Relaxed structures: I4/mmm In(110) on P6/mmm YSi2(10-11)

12 cells of In(110) on 6 of YSi2(10-11), with [5-51] along [11-2-3]; the film is strained by +2.6% and −4.7% in the plane and +2.2% along its normal. The learned potential PET-MAD placed the film on the substrate, for up to three pairs of terminations. DFT then relaxed up to 6 Å on each side of the interface, with the rest of the substrate held and the rest of the film rigid, and the same atoms of each slab alone.

The interface (In60Si60Y30), relaxed in r2SCAN+rVV10:
150
Lattice="-4.0667 10.622 0 -12.2001 0 0 0 0 38.4" pbc="T T F"
Si -10.167 3.542 7.541
Si -6.1 3.542 7.541
Si -2.033 3.542 7.541
Si -12.2 8.853 7.541
Si -8.133 8.853 7.541
Si -4.066 8.853 7.541
Y -12.206 1.392 8.252
Y -8.14 1.392 8.252
Y -4.073 1.392 8.252
Y -14.24 6.703 8.252
Y -10.173 6.703 8.252
Y -6.106 6.703 8.252
Si -12.198 4.451 8.36
Si -8.132 4.451 8.36
Si -4.065 4.451 8.36
Si -14.232 9.762 8.36
Si -10.165 9.762 8.36
Si -6.098 9.762 8.36
Si -10.166 0.495 10.316
Si -6.099 0.495 10.316
Si -2.033 0.495 10.316
Si -12.199 5.806 10.316
Si -8.133 5.806 10.316
Si -4.066 5.806 10.316
Y -10.164 3.59 10.728
Y -6.097 3.59 10.728
Y -2.031 3.59 10.728
Y -12.197 8.901 10.728
Y -8.131 8.901 10.728
Y -4.064 8.901 10.728
Si -12.197 1.317 11.164
Si -8.13 1.317 11.164
Si -4.064 1.317 11.164
Si -14.23 6.628 11.164
Si -10.164 6.628 11.164
Si -6.097 6.628 11.164
Si -12.2 2.906 12.901
Si -8.133 2.906 12.901
Si -4.067 2.906 12.901
Si -14.233 8.217 12.901
Si -10.167 8.217 12.901
Si -6.1 8.217 12.901
Y -10.167 0.64 13.34
Y -6.1 0.64 13.34
Y -2.033 0.64 13.34
Y -12.2 5.951 13.34
Y -8.133 5.951 13.34
Y -4.067 5.951 13.34
Si -10.167 3.685 13.779
Si -6.1 3.685 13.779
Si -2.033 3.685 13.779
Si -12.2 8.996 13.779
Si -8.133 8.996 13.779
Si -4.067 8.996 13.779
Si -10.178 5.237 15.545
Si -6.112 5.252 15.53
Si -12.223 10.542 15.528
Si -8.134 10.546 15.515
Si -4.047 10.539 15.536
Si -2.043 5.244 15.553
Y -12.201 2.947 15.926
Y -4.068 2.943 15.913
Y -8.136 2.951 15.917
Y -10.179 8.249 15.914
Y -14.238 8.253 15.925
Y -6.107 8.257 15.925
Si -10.164 0.736 16.429
Si -6.11 0.694 16.376
Si -2.022 0.695 16.375
Si -12.204 6.019 16.428
Si -8.143 6.03 16.408
Si -4.078 6.021 16.417
Si -6.106 2.243 18.129
Si -2.037 2.242 18.138
Si -10.166 2.25 18.225
Si -12.209 7.529 18.244
Si -8.143 7.548 18.198
Si -4.088 7.523 18.237
Y -10.174 5.267 18.53
Y -6.11 5.261 18.494
Y -2.047 5.261 18.549
Y -12.216 10.615 18.506
Y -8.135 10.608 18.465
Y -4.068 10.596 18.513
Si -4.075 3.005 19.134
Si -12.238 2.99 19.207
Si -8.117 3.049 19.173
Si -14.25 8.405 19.238
Si -10.185 8.447 19.231
Si -6.108 8.4 19.284
In -6.197 1.726 21.101
In -2.034 1.934 21.117
In -10.521 1.004 21.194
In -12.161 4.87 21.302
In -4.276 4.581 21.412
In -6.724 6.586 21.423
In -9.848 7.059 21.537
In -4.488 9.217 21.525
In -9.093 3.877 21.596
In -14.404 6.948 21.557
In -12.109 9.533 21.556
In -8.077 9.933 21.553
In -11.534 2.889 23.647
In -6.593 4.001 23.645
In -4.018 2.135 23.698
In -1.29 0.38 23.838
In -8.573 1.392 23.755
In -1.957 4.688 23.836
In -4.496 6.732 23.81
In -12.126 7.334 23.758
In -14.572 9.39 23.812
In -7.283 8.271 23.905
In -10.082 10.084 23.893
In -9.393 5.615 24.103
In -11.028 0.79 26.203
In -6.283 1.675 26.203
In -1.539 2.56 26.203
In -8.994 3.445 26.203
In -4.25 4.33 26.203
In -11.706 5.216 26.203
In -6.961 6.101 26.203
In -14.417 6.986 26.203
In -9.672 7.871 26.203
In -4.928 8.756 26.203
In -12.383 9.642 26.203
In -7.639 10.527 26.203
In -1.201 0.342 28.553
In -8.657 1.227 28.553
In -3.913 2.112 28.553
In -11.368 2.997 28.553
In -6.624 3.882 28.553
In -1.879 4.767 28.553
In -9.335 5.653 28.553
In -4.59 6.538 28.553
In -12.046 7.423 28.553
In -7.301 8.308 28.553
In -14.757 9.193 28.553
In -10.013 10.078 28.553
In -11.03 0.786 30.936
In -6.286 1.671 30.936
In -1.541 2.557 30.936
In -8.997 3.442 30.936
In -4.252 4.327 30.936
In -11.708 5.212 30.936
In -6.963 6.097 30.936
In -14.419 6.982 30.936
In -9.675 7.868 30.936
In -4.93 8.753 30.936
In -12.386 9.638 30.936
In -7.641 10.523 30.936

The strained slab of I4/mmm In(110) alone (In60), relaxed in r2SCAN+rVV10:
60
Lattice="-4.0667 10.622 0 -12.2001 0 0 0 0 23.04" pbc="T T F"
In -11.061 0.798 6.789
In -6.321 1.677 6.786
In -1.57 2.571 6.785
In -9.024 3.463 6.795
In -4.284 4.334 6.793
In -11.74 5.221 6.787
In -6.992 6.107 6.791
In -14.448 7 6.797
In -9.714 7.873 6.791
In -4.97 8.758 6.791
In -12.42 9.647 6.793
In -7.678 10.533 6.796
In -1.224 0.363 9.171
In -8.689 1.246 9.173
In -3.942 2.122 9.174
In -11.398 3.018 9.175
In -6.648 3.89 9.172
In -1.912 4.775 9.175
In -9.354 5.673 9.179
In -4.62 6.55 9.177
In -12.082 7.428 9.176
In -7.329 8.328 9.176
In -14.788 9.212 9.177
In -10.052 10.087 9.173
In -11.036 0.806 11.523
In -6.291 1.691 11.523
In -1.547 2.576 11.523
In -9.002 3.462 11.523
In -4.258 4.347 11.523
In -11.713 5.232 11.523
In -6.969 6.117 11.523
In -14.425 7.002 11.523
In -9.68 7.888 11.523
In -4.936 8.773 11.523
In -12.391 9.658 11.523
In -7.647 10.543 11.523
In -1.209 0.358 13.873
In -8.665 1.243 13.873
In -3.92 2.128 13.873
In -11.376 3.013 13.873
In -6.631 3.899 13.873
In -1.887 4.784 13.873
In -9.343 5.669 13.873
In -4.598 6.554 13.873
In -12.054 7.439 13.873
In -7.309 8.324 13.873
In -14.765 9.21 13.873
In -10.02 10.095 13.873
In -11.038 0.803 16.255
In -6.293 1.688 16.255
In -1.549 2.573 16.255
In -9.005 3.458 16.255
In -4.26 4.343 16.255
In -11.716 5.228 16.255
In -6.971 6.114 16.255
In -14.427 6.999 16.255
In -9.682 7.884 16.255
In -4.938 8.769 16.255
In -12.393 9.654 16.255
In -7.649 10.539 16.255
